Relaxed structures: Pbam PbZrO3(100) on Pm-3m SrTiO3(100)

1 cell of PbZrO3(100) on 6 of SrTiO3(100), with [001] along [010]; the film is strained by −0.8% and −4.8% in the plane and +2.5% along its normal. The learned potential PET-MAD placed the film on the substrate, for up to three pairs of terminations. DFT then relaxed up to 6 Å on each side of the interface, with the rest of the substrate held and the rest of the film rigid, and the same atoms of each slab alone.

The interface (174 O, 28 Pb, 30 Sr, 30 Ti and 28 Zr atoms), relaxed in r2SCAN+rVV10:
290
Lattice="7.804 0 0 0 11.7059 0 0 0 56" pbc="T T F"
O 1.948 1.948 7.225
O 5.85 1.948 7.225
O 1.948 5.85 7.225
O 5.85 5.85 7.225
O 1.948 9.752 7.225
O 5.85 9.752 7.225
Sr 0.004 0.002 7.434
Sr 3.906 0.002 7.434
Sr 0.004 3.904 7.434
Sr 3.906 3.904 7.434
Sr 0.004 7.806 7.434
Sr 3.906 7.806 7.434
Ti 1.952 1.952 9.126
Ti 5.854 1.952 9.126
Ti 1.952 5.854 9.126
Ti 5.854 5.854 9.126
Ti 1.952 9.756 9.126
Ti 5.854 9.756 9.126
O 3.901 1.949 9.171
O 7.803 1.949 9.171
O 1.95 3.9 9.17
O 5.852 3.9 9.17
O 3.901 5.851 9.171
O 7.803 5.851 9.171
O 1.95 7.802 9.17
O 5.852 7.802 9.17
O 3.901 9.753 9.171
O 7.803 9.753 9.171
O 1.95 11.704 9.17
O 5.852 11.704 9.17
O 1.95 1.949 11.137
O 5.852 1.949 11.137
O 1.95 5.851 11.137
O 5.852 5.851 11.137
O 1.95 9.753 11.137
O 5.852 9.753 11.137
Sr 0.002 0.001 11.179
Sr 3.904 0.001 11.179
Sr 0.002 3.903 11.179
Sr 3.904 3.903 11.179
Sr 0.002 7.805 11.179
Sr 3.904 7.805 11.179
O 1.951 0 13.072
O 5.853 0 13.072
O 0 1.951 13.072
Ti 1.951 1.951 13.072
O 3.902 1.951 13.072
Ti 5.853 1.951 13.072
O 1.951 3.902 13.072
O 5.853 3.902 13.072
O 0 5.853 13.072
Ti 1.951 5.853 13.072
O 3.902 5.853 13.072
Ti 5.853 5.853 13.072
O 1.951 7.804 13.072
O 5.853 7.804 13.072
O 0 9.755 13.072
Ti 1.951 9.755 13.072
O 3.902 9.755 13.072
Ti 5.853 9.755 13.072
Sr 0 0 15.023
Sr 3.902 0 15.023
O 1.951 1.951 15.023
O 5.853 1.951 15.023
Sr 0 3.902 15.023
Sr 3.902 3.902 15.023
O 1.951 5.853 15.023
O 5.853 5.853 15.023
Sr 0 7.804 15.023
Sr 3.902 7.804 15.023
O 1.951 9.755 15.023
O 5.853 9.755 15.023
O 1.951 0 16.974
O 5.853 0 16.974
O 0 1.951 16.974
Ti 1.951 1.951 16.974
O 3.902 1.951 16.974
Ti 5.853 1.951 16.974
O 1.951 3.902 16.974
O 5.853 3.902 16.974
O 0 5.853 16.974
Ti 1.951 5.853 16.974
O 3.902 5.853 16.974
Ti 5.853 5.853 16.974
O 1.951 7.804 16.974
O 5.853 7.804 16.974
O 0 9.755 16.974
Ti 1.951 9.755 16.974
O 3.902 9.755 16.974
Ti 5.853 9.755 16.974
Sr 0 0 18.925
Sr 3.902 0 18.925
O 1.951 1.951 18.925
O 5.853 1.951 18.925
Sr 0 3.902 18.925
Sr 3.902 3.902 18.925
O 1.951 5.853 18.925
O 5.853 5.853 18.925
Sr 0 7.804 18.925
Sr 3.902 7.804 18.925
O 1.951 9.755 18.925
O 5.853 9.755 18.925
Ti 1.956 5.889 20.84
Ti 5.859 5.887 20.836
O 1.946 7.8 20.819
O 5.85 7.786 20.841
Ti 1.959 9.782 20.842
O 0 1.942 20.885
O 3.902 1.936 20.882
Ti 1.948 1.97 20.895
Ti 5.85 1.977 20.887
O 1.952 3.896 20.912
O 5.847 3.892 20.867
O 3.896 5.839 20.866
O 7.8 5.834 20.855
O 3.9 9.744 20.868
O 7.801 9.742 20.881
Ti 5.86 9.786 20.856
O 1.947 11.682 20.857
O 5.853 11.686 20.883
O 1.955 1.864 22.836
O 5.849 1.939 22.844
O 5.848 5.849 22.801
O 1.924 5.954 22.796
O 1.957 9.691 22.826
O 5.832 9.665 22.814
Sr 0.013 0.031 22.923
Sr 3.905 0.027 22.913
Sr 3.915 3.936 22.868
Sr 7.791 3.939 22.868
Sr 3.919 7.847 22.893
Sr 0.012 7.85 22.897
O 1.929 3.869 24.539
Ti 1.988 5.944 24.632
Ti 5.886 5.942 24.639
O 5.827 11.637 24.612
O 5.84 3.845 24.714
O 3.868 5.796 24.72
O 7.768 9.723 24.726
Ti 2.002 9.823 24.667
Ti 5.904 9.813 24.664
O 1.935 11.645 24.73
Ti 5.844 2.016 24.783
Ti 1.957 2.064 24.775
O 7.769 5.791 24.752
O 5.824 7.75 24.754
O 1.92 7.756 24.846
O 3.868 9.711 24.768
O 0 1.891 24.989
O 3.888 1.924 24.99
O 5.843 1.733 26.727
O 1.955 2.138 26.739
Zr 0 1.866 27.268
Zr 3.912 1.991 27.317
Pb 1.952 5.192 27.604
Pb 6.087 5.18 27.565
O 7.567 3.588 28.154
O 4.094 3.72 28.189
Pb 2.368 8.537 28.296
O 0.154 6.262 28.571
O 0.267 0.661 28.745
O 3.408 6.534 28.742
O 4.4 9.391 28.746
O 7.461 9.391 28.736
O 3.749 0.711 28.767
Pb 6.028 8.088 29.674
O 1.944 4.5 29.785
O 5.85 5.069 29.8
Zr 0.087 10.766 30.042
Zr 4.003 10.833 30.093
O 2.054 10.189 30.154
Zr 0.059 5.084 30.293
Zr 3.864 5.112 30.251
Pb 5.874 2.154 30.393
Pb 1.985 2.01 30.5
O 5.938 11.347 30.531
O 4.092 3.405 31.418
O 7.649 3.374 31.422
O 0.486 0.517 31.738
O 3.545 0.543 31.713
O 0.243 6.38 31.746
O 7.492 9.412 31.729
O 3.751 6.354 31.774
O 4.314 9.461 31.775
O 5.896 1.757 32.739
O 1.998 2.494 32.941
Pb 5.936 10.809 32.856
Pb 2.02 10.917 32.941
Zr 0.046 7.92 33.069
Zr 3.949 7.921 33.069
Zr 0.046 2.067 33.238
Zr 3.95 2.068 33.237
Pb 5.901 4.951 33.407
O 1.998 8.348 33.374
Pb 1.998 5.042 33.457
O 5.9 7.531 33.495
O 4.223 3.635 34.519
O 7.578 3.635 34.518
O 0.252 0.613 34.662
O 3.741 0.614 34.662
O 0.413 6.466 34.661
O 3.584 6.465 34.661
O 4.225 9.3 34.8
O 7.575 9.302 34.798
O 5.9 5.399 35.827
O 1.998 4.583 35.944
Pb 2 7.889 35.865
Pb 5.899 7.984 35.912
Zr 0.046 10.863 36.085
Zr 3.95 10.863 36.085
Zr 0.046 5.011 36.25
Zr 3.95 5.01 36.25
Pb 5.899 2.128 36.424
O 1.998 10.438 36.383
Pb 1.997 2.034 36.469
O 5.9 11.252 36.514
O 4.22 3.444 37.533
O 7.58 3.445 37.534
O 0.412 0.614 37.674
O 3.584 0.615 37.673
O 0.26 6.463 37.677
O 3.74 6.465 37.675
O 4.22 9.486 37.816
O 7.578 9.483 37.814
O 5.899 1.68 38.835
Pb 5.901 10.8 38.929
Pb 1.998 10.895 38.879
O 1.998 2.494 38.971
Zr 0.046 7.92 39.098
Zr 3.949 7.921 39.098
Zr 0.046 2.067 39.267
Zr 3.95 2.068 39.267
Pb 5.901 4.951 39.436
O 1.998 8.348 39.404
Pb 1.998 5.042 39.486
O 5.9 7.531 39.524
O 4.223 3.635 40.548
O 7.578 3.635 40.547
O 0.252 0.613 40.691
O 3.741 0.614 40.691
O 0.413 6.466 40.69
O 3.584 6.465 40.69
O 4.225 9.3 40.829
O 7.575 9.302 40.827
O 5.9 5.399 41.856
Pb 2 7.889 41.895
Pb 5.899 7.984 41.941
O 1.998 4.583 41.973
Zr 0.046 10.863 42.115
Zr 3.95 10.863 42.114
Zr 0.046 5.011 42.279
Zr 3.95 5.01 42.279
O 1.998 10.438 42.412
Pb 1.997 2.034 42.498
Pb 5.899 2.128 42.453
O 5.9 11.252 42.543
O 7.53 3.469 43.55
O 4.276 3.477 43.559
O 0.418 0.633 43.655
O 3.576 0.633 43.654
O 0.279 6.485 43.703
O 3.724 6.491 43.691
O 4.176 9.517 43.877
O 7.623 9.513 43.874
O 5.898 1.66 44.813
Pb 2.002 10.944 44.846
O 1.995 2.509 44.936
Pb 5.899 10.813 44.91
Zr 0.092 7.876 45.117
Zr 3.902 7.872 45.109
Zr 0.024 2.121 45.292
Zr 3.967 2.131 45.296
O 2 8.471 45.515
O 5.901 7.819 45.587
Pb 5.881 4.894 45.709
Pb 1.954 4.885 45.884
O 4.183 3.674 46.485
O 7.639 3.693 46.462
O 0.152 0.592 46.661
O 3.834 0.595 46.66
O 0.402 6.629 46.773
O 3.639 6.654 46.791
O 7.627 9.335 47.121
O 4.173 9.352 47.125
Pb 5.865 7.9 47.828
Pb 2 7.795 47.858
Zr 0.033 11.013 48.08
Zr 3.961 11.029 48.087
O 1.998 10.883 48.733
O 5.902 11.075 48.802

The strained slab of Pbam PbZrO3(100) alone (84 O, 28 Pb and 28 Zr atoms), relaxed in r2SCAN+rVV10:
140
Lattice="7.804 0 0 0 11.7059 0 0 0 35.84" pbc="T T F"
O 5.862 1.765 6.826
O 1.978 1.94 6.818
Zr 0.021 1.812 7.478
Zr 3.923 1.913 7.526
Pb 6.092 5.059 7.734
Pb 1.975 5.09 7.759
O 7.652 3.525 8.382
O 4.035 3.641 8.404
O 0.141 6.205 8.724
Pb 2.283 8.473 8.659
O 3.433 6.457 8.902
O 0.212 0.65 8.985
O 3.78 0.691 9.013
O 4.346 9.343 9.016
O 7.451 9.352 9.014
Pb 5.986 8.053 9.917
O 1.943 4.5 10.03
O 5.845 5.001 9.968
Zr 0.057 10.762 10.3
Zr 3.989 10.819 10.342
O 2.03 10.178 10.424
Zr 0.057 5.075 10.484
Zr 3.864 5.092 10.455
Pb 5.874 2.148 10.61
Pb 1.982 2.025 10.724
O 5.918 11.33 10.78
O 4.08 3.382 11.634
O 7.644 3.375 11.645
O 0.215 6.394 11.927
O 0.469 0.509 11.967
O 3.527 0.522 11.951
O 3.757 6.356 11.967
O 4.311 9.445 12.012
O 7.477 9.417 11.985
O 5.887 1.748 12.968
Pb 5.916 10.798 13.11
O 1.988 2.478 13.165
Pb 1.998 10.904 13.173
Zr 0.036 7.904 13.293
Zr 3.939 7.905 13.293
Zr 0.036 2.051 13.462
Zr 3.939 2.053 13.461
Pb 5.891 4.935 13.631
O 1.988 8.332 13.598
Pb 1.988 5.026 13.68
O 5.89 7.515 13.718
O 4.213 3.619 14.743
O 7.568 3.619 14.742
O 0.242 0.597 14.886
O 3.731 0.598 14.885
O 0.403 6.45 14.885
O 3.574 6.449 14.884
O 4.215 9.285 15.023
O 7.565 9.286 15.022
O 5.89 5.383 16.05
Pb 1.99 7.874 16.089
Pb 5.889 7.968 16.135
O 1.988 4.567 16.168
Zr 0.035 10.847 16.309
Zr 3.94 10.847 16.309
Zr 0.036 4.995 16.474
Zr 3.94 4.994 16.474
Pb 5.889 2.112 16.648
O 1.988 10.422 16.606
Pb 1.987 2.018 16.692
O 5.89 11.236 16.737
O 4.21 3.428 17.757
O 7.57 3.429 17.758
O 0.402 0.598 17.898
O 3.574 0.599 17.896
O 0.249 6.448 17.901
O 3.729 6.45 17.899
O 4.21 9.47 18.039
O 7.568 9.468 18.038
O 5.889 1.664 19.059
Pb 1.988 10.88 19.102
O 1.988 2.478 19.194
Pb 5.891 10.784 19.152
Zr 0.036 7.904 19.322
Zr 3.939 7.905 19.322
Zr 0.036 2.051 19.491
Zr 3.939 2.053 19.49
O 1.988 8.332 19.627
Pb 5.891 4.935 19.66
Pb 1.988 5.026 19.709
O 5.89 7.515 19.747
O 4.213 3.619 20.772
O 7.568 3.619 20.771
O 0.242 0.597 20.915
O 3.731 0.598 20.914
O 0.403 6.45 20.914
O 3.574 6.449 20.913
O 4.215 9.285 21.053
O 7.565 9.286 21.051
O 5.89 5.383 22.08
Pb 1.99 7.874 22.118
O 1.988 4.567 22.197
Pb 5.889 7.968 22.165
Zr 0.035 10.847 22.338
Zr 3.94 10.847 22.338
Zr 0.036 4.995 22.503
Zr 3.94 4.994 22.503
O 1.988 10.422 22.636
Pb 1.987 2.018 22.722
Pb 5.889 2.112 22.677
O 5.89 11.236 22.767
O 4.266 3.461 23.782
O 7.52 3.453 23.773
O 0.408 0.617 23.878
O 3.566 0.618 23.877
O 0.269 6.469 23.926
O 3.714 6.476 23.914
O 4.166 9.501 24.1
O 7.612 9.497 24.098
O 5.888 1.644 25.037
Pb 5.889 10.797 25.134
Pb 1.992 10.929 25.069
O 1.985 2.493 25.16
Zr 0.082 7.86 25.34
Zr 3.892 7.856 25.333
Zr 0.014 2.105 25.515
Zr 3.957 2.116 25.52
O 1.99 8.455 25.739
O 5.891 7.804 25.811
Pb 5.871 4.879 25.933
Pb 1.944 4.869 26.108
O 4.173 3.658 26.709
O 7.629 3.677 26.685
O 0.142 0.576 26.885
O 3.824 0.579 26.884
O 0.392 6.613 26.997
O 3.628 6.638 27.014
O 4.163 9.336 27.348
O 7.617 9.319 27.345
Pb 1.989 7.779 28.082
Pb 5.855 7.884 28.052
Zr 0.023 10.997 28.303
Zr 3.951 11.013 28.31
O 1.988 10.867 28.957
O 5.891 11.059 29.026

The interface (174 O, 28 Pb, 30 Sr, 30 Ti and 28 Zr atoms), relaxed in r2SCAN+rVV10:
290
Lattice="7.804 0 0 0 11.7059 0 0 0 56" pbc="T T F"
O 1.948 1.948 7.18
O 5.85 1.948 7.18
O 1.948 5.85 7.18
O 5.85 5.85 7.18
O 1.948 9.752 7.18
O 5.85 9.752 7.18
Sr 0.004 0.002 7.388
Sr 3.906 0.002 7.388
Sr 0.004 3.904 7.388
Sr 3.906 3.904 7.388
Sr 0.004 7.806 7.388
Sr 3.906 7.806 7.388
O 3.901 1.949 9.126
O 7.803 1.949 9.126
Ti 1.952 1.952 9.08
Ti 5.854 1.952 9.08
O 1.95 3.9 9.125
O 5.852 3.9 9.125
Ti 1.952 5.854 9.08
O 3.901 5.851 9.126
Ti 5.854 5.854 9.08
O 7.803 5.851 9.126
O 1.95 7.802 9.125
O 5.852 7.802 9.125
Ti 1.952 9.756 9.08
O 3.901 9.753 9.126
Ti 5.854 9.756 9.08
O 7.803 9.753 9.126
O 1.95 11.704 9.125
O 5.852 11.704 9.125
Sr 0.002 0.001 11.134
Sr 3.904 0.001 11.134
O 1.95 1.949 11.091
O 5.852 1.949 11.091
Sr 0.002 3.903 11.134
Sr 3.904 3.903 11.134
O 1.95 5.851 11.091
O 5.852 5.851 11.091
Sr 0.002 7.805 11.134
Sr 3.904 7.805 11.134
O 1.95 9.753 11.091
O 5.852 9.753 11.091
O 1.951 0 13.027
O 5.853 0 13.027
O 0 1.951 13.027
Ti 1.951 1.951 13.027
O 3.902 1.951 13.027
Ti 5.853 1.951 13.027
O 1.951 3.902 13.027
O 5.853 3.902 13.027
O 0 5.853 13.027
Ti 1.951 5.853 13.027
O 3.902 5.853 13.027
Ti 5.853 5.853 13.027
O 1.951 7.804 13.027
O 5.853 7.804 13.027
O 0 9.755 13.027
Ti 1.951 9.755 13.027
O 3.902 9.755 13.027
Ti 5.853 9.755 13.027
Sr 0 0 14.977
Sr 3.902 0 14.977
O 1.951 1.951 14.977
O 5.853 1.951 14.977
Sr 0 3.902 14.977
Sr 3.902 3.902 14.977
O 1.951 5.853 14.977
O 5.853 5.853 14.977
Sr 0 7.804 14.977
Sr 3.902 7.804 14.977
O 1.951 9.755 14.977
O 5.853 9.755 14.977
O 1.951 0 16.928
O 5.853 0 16.928
O 0 1.951 16.928
Ti 1.951 1.951 16.928
O 3.902 1.951 16.928
Ti 5.853 1.951 16.928
O 1.951 3.902 16.928
O 5.853 3.902 16.928
O 0 5.853 16.928
Ti 1.951 5.853 16.928
O 3.902 5.853 16.928
Ti 5.853 5.853 16.928
O 1.951 7.804 16.928
O 5.853 7.804 16.928
O 0 9.755 16.928
Ti 1.951 9.755 16.928
O 3.902 9.755 16.928
Ti 5.853 9.755 16.928
Sr 0 0 18.88
Sr 3.902 0 18.88
O 1.951 1.951 18.88
O 5.853 1.951 18.88
Sr 0 3.902 18.88
Sr 3.902 3.902 18.88
O 1.951 5.853 18.88
O 5.853 5.853 18.88
Sr 0 7.804 18.88
Sr 3.902 7.804 18.88
O 1.951 9.755 18.88
O 5.853 9.755 18.88
O 1.947 0.014 20.778
O 5.847 0.013 20.79
Ti 1.962 1.918 20.792
Ti 5.863 1.919 20.788
O 3.897 1.968 20.816
O 7.799 1.966 20.823
O 1.946 3.905 20.842
O 5.85 3.911 20.842
O 1.948 7.816 20.833
O 5.85 7.82 20.828
Ti 1.964 9.723 20.796
Ti 5.867 9.722 20.798
O 3.899 9.763 20.819
O 7.798 9.765 20.809
Ti 1.952 5.828 20.86
Ti 5.854 5.829 20.859
O 3.901 5.861 20.852
O 7.802 5.861 20.853
O 1.929 9.842 22.739
O 1.944 1.897 22.766
O 5.829 1.922 22.752
Sr 0.004 3.874 22.829
Sr 3.907 3.869 22.841
O 1.949 5.866 22.816
O 5.849 5.893 22.82
O 5.852 9.829 22.761
Sr 0.027 11.66 22.832
Sr 3.923 11.674 22.833
Sr 3.917 7.748 22.873
Sr 0.009 7.753 22.882
Ti 1.995 1.857 24.6
Ti 5.922 1.863 24.58
O 1.918 3.922 24.613
O 5.84 3.955 24.615
O 1.942 7.854 24.599
O 5.823 7.869 24.625
Ti 2.025 9.683 24.577
Ti 5.908 9.695 24.597
O 1.914 0.036 24.747
O 5.819 0.05 24.743
O 3.856 2.003 24.7
O 7.769 1.999 24.676
O 3.872 9.789 24.66
O 7.763 9.78 24.683
Ti 1.946 5.731 24.787
Ti 5.85 5.772 24.793
O 3.887 5.887 25.023
O 7.793 5.926 25.016
O 1.936 5.839 26.738
O 5.846 5.969 26.757
Zr 3.881 5.949 27.345
Zr 0.007 6.127 27.327
Pb 5.313 2.446 27.436
Pb 1.576 9.56 27.477
O 0.26 7.777 28.345
O 4.055 4.258 28.406
O 3.664 7.388 28.585
O 7.75 4.745 28.698
O 7.003 1.849 28.757
O 3.219 10.306 28.755
O 4.187 1.494 29.024
O 0.354 10.571 28.96
O 5.79 8.839 29.925
Pb 2.122 0.152 30.036
Pb 6.012 0.238 30.006
Zr 7.698 3.232 30.09
O 1.833 2.756 30.249
Zr 3.8 3.153 30.24
Zr 3.818 8.965 30.166
Zr 7.737 9.013 30.283
Pb 5.739 6.225 30.448
O 1.867 8.499 30.529
O 5.752 3.633 30.648
Pb 1.86 6.214 30.569
O 7.501 7.249 31.497
O 7.355 1.573 31.64
O 4.049 7.316 31.562
O 3.666 10.477 31.628
O 4.083 1.728 31.817
O 0.252 4.431 31.842
O 3.419 4.498 31.802
O 0.03 10.34 31.815
Pb 5.821 3.126 32.926
O 5.761 5.624 32.882
Pb 1.861 3.209 33.016
O 1.859 6.454 32.999
Zr 3.811 0.174 33.127
Zr 7.712 0.173 33.127
Zr 3.811 6.028 33.295
Zr 7.711 6.027 33.296
O 1.859 0.601 33.432
Pb 5.762 8.91 33.465
Pb 1.859 9.002 33.515
O 5.761 11.491 33.553
O 4.085 7.594 34.577
O 7.439 7.595 34.576
O 0.113 4.573 34.72
O 3.603 4.573 34.719
O 0.274 10.425 34.719
O 3.445 10.425 34.718
O 4.087 1.554 34.858
O 7.437 1.556 34.856
Pb 1.861 0.143 35.923
O 5.762 9.358 35.885
Pb 5.761 0.238 35.969
O 1.859 8.543 36.002
Zr 3.812 3.117 36.143
Zr 7.711 3.116 36.143
Zr 3.812 8.969 36.308
Zr 7.712 8.971 36.308
O 1.859 2.691 36.441
Pb 1.859 5.994 36.527
Pb 5.761 6.087 36.482
O 5.761 3.506 36.572
O 4.081 7.404 37.591
O 7.441 7.405 37.592
O 0.273 4.574 37.732
O 3.445 4.575 37.731
O 0.121 10.423 37.735
O 3.601 10.425 37.733
O 4.081 1.739 37.873
O 7.44 1.737 37.872
Pb 1.86 3.149 38.936
O 5.761 5.64 38.893
Pb 5.763 3.054 38.986
O 1.859 6.454 39.028
Zr 3.811 0.174 39.156
Zr 7.712 0.173 39.156
Zr 3.811 6.028 39.324
Zr 7.711 6.027 39.325
O 1.859 0.601 39.462
Pb 5.762 8.91 39.494
Pb 1.859 9.002 39.544
O 5.761 11.491 39.582
O 4.085 7.594 40.606
O 7.439 7.595 40.605
O 0.113 4.573 40.749
O 3.603 4.573 40.749
O 0.274 10.425 40.748
O 3.445 10.425 40.748
O 4.087 1.554 40.887
O 7.437 1.556 40.885
O 5.762 9.358 41.914
Pb 1.861 0.143 41.953
Pb 5.761 0.238 41.999
O 1.859 8.543 42.031
Zr 3.812 3.117 42.172
Zr 7.711 3.116 42.172
Zr 3.812 8.969 42.337
Zr 7.712 8.971 42.337
O 1.859 2.691 42.47
Pb 5.761 6.087 42.511
O 5.761 3.506 42.601
Pb 1.859 5.994 42.556
O 0.273 4.663 43.664
O 3.44 4.655 43.67
O 4.147 7.482 43.715
O 7.361 7.5 43.734
O 0.053 10.412 43.752
O 3.668 10.397 43.77
O 4.042 1.84 43.916
O 7.49 1.853 43.933
O 5.758 5.533 44.823
O 1.863 0.62 44.856
Pb 1.853 2.915 44.882
Pb 5.759 2.915 44.993
O 1.855 6.426 45.126
Zr 3.806 0.14 45.231
Zr 7.728 0.132 45.23
Zr 3.81 5.988 45.28
Zr 7.706 5.976 45.294
O 5.768 0.266 45.505
Pb 5.786 8.888 45.531
Pb 1.885 9.063 45.536
O 4.342 7.466 46.637
O 7.135 7.418 46.664
O 0.443 10.449 46.662
O 3.279 10.475 46.673
O 3.532 1.568 46.937
O 7.665 4.623 46.88
O 3.912 4.692 46.931
O 0.217 1.53 46.965
Pb 5.702 6.414 48.017
Pb 1.85 11.595 47.998
Zr 3.796 3.102 48.072
Zr 7.757 3.088 48.076
O 5.775 3.087 48.71
O 1.875 3.158 48.831

The strained slab of Pbam PbZrO3(100) alone (84 O, 28 Pb and 28 Zr atoms), relaxed in r2SCAN+rVV10:
140
Lattice="7.804 0 0 0 11.7059 0 0 0 35.84" pbc="T T F"
O 1.961 5.972 6.832
O 5.866 6.023 6.938
Pb 5.296 2.463 7.545
Zr 3.893 5.946 7.577
Zr 0.041 6.091 7.573
Pb 1.527 9.481 7.566
O 4.025 4.241 8.599
O 0.274 7.734 8.601
O 3.167 10.187 8.85
O 6.97 1.887 8.852
O 0.017 4.732 8.936
O 3.688 7.309 8.88
O 4.183 1.474 9.149
O 0.337 10.534 9.09
Pb 2.126 0.099 10.149
Pb 6.018 0.214 10.139
O 5.782 8.901 10.139
Zr 7.691 3.184 10.288
Zr 3.797 3.11 10.407
Zr 3.805 8.939 10.354
O 1.828 2.71 10.453
Zr 7.743 8.998 10.458
Pb 5.737 6.197 10.638
O 5.746 3.605 10.822
Pb 1.85 6.192 10.751
O 1.867 8.491 10.797
O 7.476 7.246 11.69
O 7.346 1.541 11.781
O 4.081 7.322 11.767
O 3.66 10.508 11.753
O 4.082 1.714 11.993
O 0.248 4.414 12.011
O 3.415 4.49 11.957
O 0.036 10.348 11.973
Pb 5.807 3.113 13.108
O 5.755 5.582 13.069
Pb 1.867 3.196 13.183
O 1.854 6.44 13.171
Zr 3.805 0.161 13.298
Zr 7.706 0.16 13.299
Zr 3.806 6.015 13.467
Zr 7.706 6.013 13.467
O 1.854 0.588 13.604
Pb 5.757 8.897 13.636
Pb 1.854 8.988 13.686
O 5.756 11.477 13.724
O 4.079 7.581 14.748
O 7.434 7.581 14.747
O 0.108 4.559 14.891
O 3.597 4.56 14.891
O 0.269 10.412 14.89
O 3.44 10.411 14.89
O 4.081 1.54 15.029
O 7.431 1.542 15.027
Pb 1.856 0.13 16.095
Pb 5.755 0.224 16.141
O 5.757 9.345 16.056
O 1.854 8.529 16.174
Zr 3.806 3.103 16.314
Zr 7.706 3.103 16.315
Zr 3.806 8.956 16.48
Zr 7.707 8.957 16.48
O 1.854 2.678 16.612
O 5.756 3.492 16.743
Pb 1.853 5.98 16.698
Pb 5.755 6.074 16.654
O 4.076 7.39 17.762
O 7.436 7.391 17.763
O 0.268 4.56 17.903
O 3.44 4.561 17.902
O 0.116 10.409 17.907
O 3.596 10.411 17.904
O 4.076 1.726 18.045
O 7.434 1.723 18.044
Pb 1.854 3.135 19.108
O 5.755 5.626 19.065
Pb 5.757 3.04 19.158
O 1.854 6.44 19.2
Zr 3.805 0.161 19.328
Zr 7.706 0.16 19.328
Zr 3.806 6.015 19.496
Zr 7.706 6.013 19.497
O 1.854 0.588 19.633
Pb 5.757 8.897 19.666
Pb 1.854 8.988 19.715
O 5.756 11.477 19.753
O 4.079 7.581 20.777
O 7.434 7.581 20.776
O 0.108 4.559 20.921
O 3.597 4.56 20.92
O 0.269 10.412 20.92
O 3.44 10.411 20.919
O 4.081 1.54 21.058
O 7.431 1.542 21.057
Pb 1.856 0.13 22.124
O 5.757 9.345 22.085
Pb 5.755 0.224 22.17
O 1.854 8.529 22.203
Zr 3.806 3.103 22.344
Zr 7.706 3.103 22.344
Zr 3.806 8.956 22.509
Zr 7.707 8.957 22.509
O 1.854 2.678 22.641
Pb 1.853 5.98 22.727
Pb 5.755 6.074 22.683
O 5.756 3.492 22.772
O 0.267 4.649 23.835
O 3.435 4.642 23.842
O 4.142 7.468 23.887
O 7.356 7.486 23.906
O 0.048 10.399 23.924
O 3.663 10.383 23.941
O 4.037 1.826 24.088
O 7.485 1.839 24.104
O 1.858 0.607 25.028
O 5.752 5.519 24.994
Pb 1.848 2.901 25.054
Pb 5.754 2.901 25.164
O 1.849 6.412 25.297
Zr 3.801 0.127 25.402
Zr 7.723 0.118 25.401
Zr 3.804 5.975 25.451
Zr 7.701 5.962 25.465
O 5.762 0.252 25.677
Pb 5.781 8.874 25.703
Pb 1.879 9.05 25.708
O 7.13 7.404 26.836
O 4.337 7.452 26.808
O 0.437 10.436 26.834
O 3.273 10.461 26.844
O 0.212 1.517 27.136
O 3.527 1.554 27.108
O 7.66 4.609 27.051
O 3.906 4.678 27.103
Zr 3.79 3.089 28.244
Zr 7.752 3.075 28.247
Pb 5.696 6.4 28.189
Pb 1.845 11.581 28.17
O 5.77 3.073 28.881
O 1.87 3.144 29.003
